Relaxed structures from a DFT study of one Ca atom on free-standing monolayer h-BN with a single B vacancy

They can include metastable forms and reference structures, such as a clean host or a free molecule. Learned potentials proposed many of the starting structures, and made any amorphous part.

A slab (B35CaN36, net moment 1 μB), relaxed in r2SCAN+rVV10:
72
Lattice="14.9964 0 0 -7.4982 12.9873 0 0 0 14" pbc="T T F"
B 1.246 6.491 5.846
N 1.241 7.932 5.811
B -0.008 8.655 5.825
B 2.493 8.655 5.838
N -0.009 10.098 5.818
B 1.243 10.82 5.845
B 5.012 0.006 5.935
B 7.502 0.001 5.876
N 5.009 1.449 5.934
N 7.506 1.445 5.915
B 6.259 2.17 5.915
N 3.759 3.615 5.928
N 6.257 3.613 5.926
B 2.509 4.339 5.925
B 5.008 4.337 5.908
N -0.005 5.768 5.905
N 2.501 5.777 5.851
N 5.004 5.779 5.902
B -1.255 6.49 5.916
B 3.751 6.497 5.862
N -1.258 7.933 5.87
N 3.744 7.935 5.866
B -2.506 8.657 5.919
N -2.507 10.102 5.913
N 2.486 10.095 5.871
B -1.255 10.823 5.856
N -1.246 12.267 5.865
N 1.245 12.264 5.878
B 3.76 2.172 5.987
B 8.758 2.163 5.989
N 1.264 3.627 6.029
N 8.753 3.608 6.007
B -0.001 4.327 6.019
B 7.505 4.334 5.97
B 10.003 4.325 6.043
N -2.502 5.768 5.987
N 7.501 5.777 6.001
N 9.997 5.772 6.029
B 6.252 6.504 5.978
B 8.747 6.501 6.039
B 11.245 6.493 6
N -3.755 7.938 5.988
B 4.989 8.658 5.992
B -3.753 10.825 6.024
B 3.731 10.814 6.027
N -3.727 12.271 6.036
B 2.495 12.98 6.004
N 10.002 1.439 6.07
N 2.519 1.456 6.142
N -1.25 3.604 6.125
N 11.252 3.597 6.11
B 12.497 4.323 6.073
N 6.246 7.943 6.058
N 8.74 7.946 6.104
B 9.991 8.662 6.072
N -5.004 10.104 6.126
N 4.972 10.083 6.105
N 3.72 12.253 6.111
B 2.531 0.006 6.227
B 11.26 2.147 6.189
B 1.269 2.192 6.228
B 7.488 8.678 6.179
B -1.242 2.154 6.349
B 8.74 10.833 6.342
N 12.498 1.42 6.405
N 7.477 10.113 6.395
B 6.172 10.817 6.489
B 4.957 12.924 6.494
N 0.047 1.573 6.583
N -6.115 12.241 6.578
N 6.048 12.147 6.938
Ca 0.04 0.028 8.189

A slab (B35CaN36, net moment 1 μB), relaxed in r2SCAN+rVV10:
72
Lattice="14.9964 0 0 -7.4982 12.9873 0 0 0 14" pbc="T T F"
B -1.252 6.5 5.839
B 1.248 6.5 5.843
N -3.749 7.932 5.848
N -1.253 7.945 5.808
N 1.249 7.945 5.812
B -2.503 8.662 5.843
B -0.002 8.665 5.82
B 2.499 8.662 5.849
N -2.501 5.776 5.87
N -0.002 5.786 5.873
N 2.497 5.776 5.875
N 4.994 5.764 5.907
N 7.496 5.761 5.92
N 9.998 5.764 5.902
B 3.746 6.489 5.869
B 6.245 6.482 5.907
B 8.747 6.482 5.903
B 11.247 6.489 5.862
N 3.745 7.932 5.856
N 6.246 7.924 5.926
N 8.747 7.924 5.922
B 4.994 8.644 5.928
B 9.998 8.644 5.921
N -2.504 10.107 5.9
N -0.002 10.109 5.864
N 2.501 10.107 5.907
B -1.253 10.828 5.911
B 1.249 10.828 5.914
B 7.496 0.002 5.998
N 7.496 1.443 6.029
B 6.24 2.161 6.041
B 8.753 2.161 6.041
N 6.244 3.602 6.003
N 8.749 3.602 6.002
B -2.497 4.337 6.001
B -0.002 4.348 6.035
B 2.493 4.336 6.005
B 4.99 4.32 5.985
B 7.496 4.32 5.966
B 10.002 4.321 5.981
B 7.497 8.645 5.982
N -4.992 10.078 6.026
N 4.989 10.079 6.033
B -3.753 10.824 6.015
B 3.75 10.824 6.022
N -1.255 12.269 5.984
N 1.251 12.269 5.987
B 4.991 0.002 6.071
B 10.001 0.003 6.073
N 4.985 1.444 6.109
N 10.007 1.444 6.108
N -1.255 3.639 6.116
N 1.251 3.639 6.118
N 3.741 3.605 6.07
N 11.252 3.606 6.065
N 7.497 10.077 6.141
N -3.755 12.268 6.123
N 3.751 12.268 6.128
B 3.725 2.162 6.189
B 11.267 2.163 6.187
B 6.235 10.791 6.228
B 8.759 10.791 6.226
B 12.507 0 6.349
B -5.013 12.986 6.348
N 2.477 1.453 6.407
N 12.515 1.454 6.405
B -1.218 2.232 6.498
B 1.214 2.232 6.499
N -6.161 12.16 6.583
N 6.157 12.161 6.582
N -0.003 1.674 6.944
Ca 7.499 12.933 8.193
